Relaxed structures from a DFT study of the aqueous equilibrium [BiF3(H2O)4] + F⁻ ⇌ [BiF4(H2O)]⁻ + 3 H2O

They can include metastable forms and fragments. Learned potentials proposed many of the starting structures.

A dissolved species (1 Bi and 4 F atoms, charge -1, singlet), relaxed in B3LYP-D4 in a continuum of water:
5
pbc="F F F"
Bi -0.165 -0.694 -0.104
F 1.987 -0.778 -0.645
F 0.525 0.417 1.558
F -2.166 0.033 0.532
F -0.181 1.023 -1.341

A dissolved species (1 Bi, 4 F, 2 H and 1 O atoms, charge -1, singlet), relaxed in B3LYP-D4 in a continuum of water:
8
pbc="F F F"
Bi -0.08 0.424 -0.862
F 1.185 1.045 0.721
F -1.623 1.58 0.271
F 1.831 -0.364 -1.72
F 0.394 2.284 -1.847
O -0.255 -1.576 0.92
H -1.004 -2.157 0.709
H -0.449 -1.236 1.809

A dissolved species with 12 outer waters (1 Bi, 4 F, 26 H and 13 O atoms, charge -1, singlet), relaxed in B3LYP-D4 in a continuum of water:
44
pbc="F F F"
Bi -1.227 -0.824 -1.708
F 0.096 0.38 -0.578
F -2.722 0.692 -1.077
F 0.712 -2.06 -1.834
F -0.594 0.624 -3.305
O -1.615 -1.712 0.539
H -2.558 -1.973 0.729
H -1.365 -1.087 1.28
O -0.28 2.396 2.08
H 0.625 2.205 1.773
H -0.784 2.638 1.261
O 1.812 0.797 -4.467
H 0.909 0.75 -4.075
H 2.073 1.726 -4.37
O -3.333 -1.025 3.665
H -3.205 -1.604 4.432
H -2.424 -0.742 3.4
O 2.985 -0.84 -2.548
H 2.653 -0.235 -3.251
H 2.172 -1.305 -2.235
O -4.124 -2.246 1.344
H -3.931 -1.872 2.242
H -4.301 -3.188 1.493
O -1.771 3.017 -0.148
H -2.189 2.164 -0.413
H -1.173 3.201 -0.907
O -0.153 3.168 -2.431
H -0.333 2.266 -2.782
H -0.483 3.771 -3.113
O 4.257 0.657 -0.675
H 3.806 0.085 -1.353
H 4.958 0.1 -0.304
O 2.114 1.006 1.027
H 2.939 0.942 0.488
H 1.401 0.757 0.398
O 1.647 -1.263 2.546
H 1.457 -1.945 1.859
H 1.934 -0.47 2.032
O -0.909 -0.222 2.653
H -0.747 0.738 2.464
H -0.008 -0.618 2.754
O 0.819 -3.146 0.632
H -0.115 -2.889 0.767
H 0.975 -2.815 -0.281

A dissolved species with 12 outer waters (1 Bi, 4 F, 24 H and 12 O atoms, charge -1, singlet), relaxed in B3LYP-D4 in a continuum of water:
41
pbc="F F F"
Bi -0.087 -3.402 -1.178
F 1.885 -2.983 -0.523
F 0.223 -1.441 -2.233
F -1.083 -2.129 0.187
F -0.068 -4.718 0.593
O -0.664 2.383 -4.065
H -1.055 1.496 -3.888
H -0.592 2.776 -3.177
O 3.675 0.626 -0.154
H 4.299 0.393 -0.857
H 3.609 -0.188 0.415
O 1.018 0.693 -0.796
H 0.777 -0.108 -1.315
H 1.998 0.674 -0.672
O -1.843 -0.068 -3.32
H -1.11 -0.588 -2.923
H -2.274 0.382 -2.56
O 1.28 -1.095 3.132
H 0.777 -1.94 3.063
H 0.742 -0.415 2.662
O 3.295 -1.605 1.343
H 2.606 -1.394 2.023
H 2.813 -2.148 0.684
O 0.062 -3.598 3.02
H -0.004 -4.009 2.124
H -0.846 -3.591 3.357
O -0.069 0.901 1.731
H 0.339 0.781 0.837
H -0.999 0.594 1.601
O -2.824 1.469 -1.188
H -3.595 2.028 -1.365
H -2.037 2.078 -1.189
O -2.575 -0.068 1.099
H -2.75 0.491 0.306
H -2.145 -0.871 0.738
O -0.521 2.912 -1.195
H 0.093 2.141 -1.105
H -0.499 3.332 -0.305
O -0.364 3.64 1.503
H -0.272 2.673 1.696
H -1.213 3.893 1.895

A dissolved species with 12 outer waters (1 Bi, 4 F, 30 H and 15 O atoms, charge -1, singlet), relaxed in B3LYP-D4 in a continuum of water:
50
pbc="F F F"
Bi 1.117 -0.623 0.634
F 1.216 0.012 2.73
F 2.863 0.747 -0.012
F 2.878 -1.836 1.142
F 0.125 -2.516 1.529
O 1.234 -2.081 -1.604
O -1.527 -0.8 -0.335
O 0.179 1.97 0.759
H 0.522 -2.744 -1.448
H 2.092 -2.57 -1.549
H -1.56 -1.752 -0.556
H -1.685 -0.333 -1.193
H 0.926 2.381 1.249
H 0.181 2.453 -0.101
O -3.032 -0.091 1.871
H -2.383 -0.131 2.614
H -2.529 -0.401 1.083
O -1.191 -0.218 3.951
H -0.315 -0.046 3.536
H -1.197 -1.196 4.06
O -1.818 0.429 -2.759
H -0.884 0.274 -3.082
H -2.398 -0.041 -3.377
O 2.201 1.942 -2.323
H 1.469 2.547 -2.076
H 2.478 1.526 -1.472
O 2.696 2.805 1.672
H 2.975 3.625 1.238
H 2.911 2.086 1.029
O -0.894 -3.534 -0.65
H -0.55 -3.371 0.263
H -1.244 -4.437 -0.667
O 3.683 -3.137 -1.016
H 3.724 -4.091 -0.854
H 3.5 -2.728 -0.134
O -1.002 -3.002 3.859
H -0.591 -2.88 2.966
H -1.854 -3.432 3.688
O -2.554 2.854 -1.648
H -2.651 2.681 -0.68
H -2.375 1.976 -2.055
O 0.053 3.527 -1.553
H 0.161 4.46 -1.314
H -0.927 3.38 -1.656
O 0.721 -0.075 -3.449
H 0.924 -0.837 -2.861
H 1.278 0.661 -3.088
O -2.536 2.52 1.111
H -2.853 1.632 1.406
H -1.559 2.414 1.124
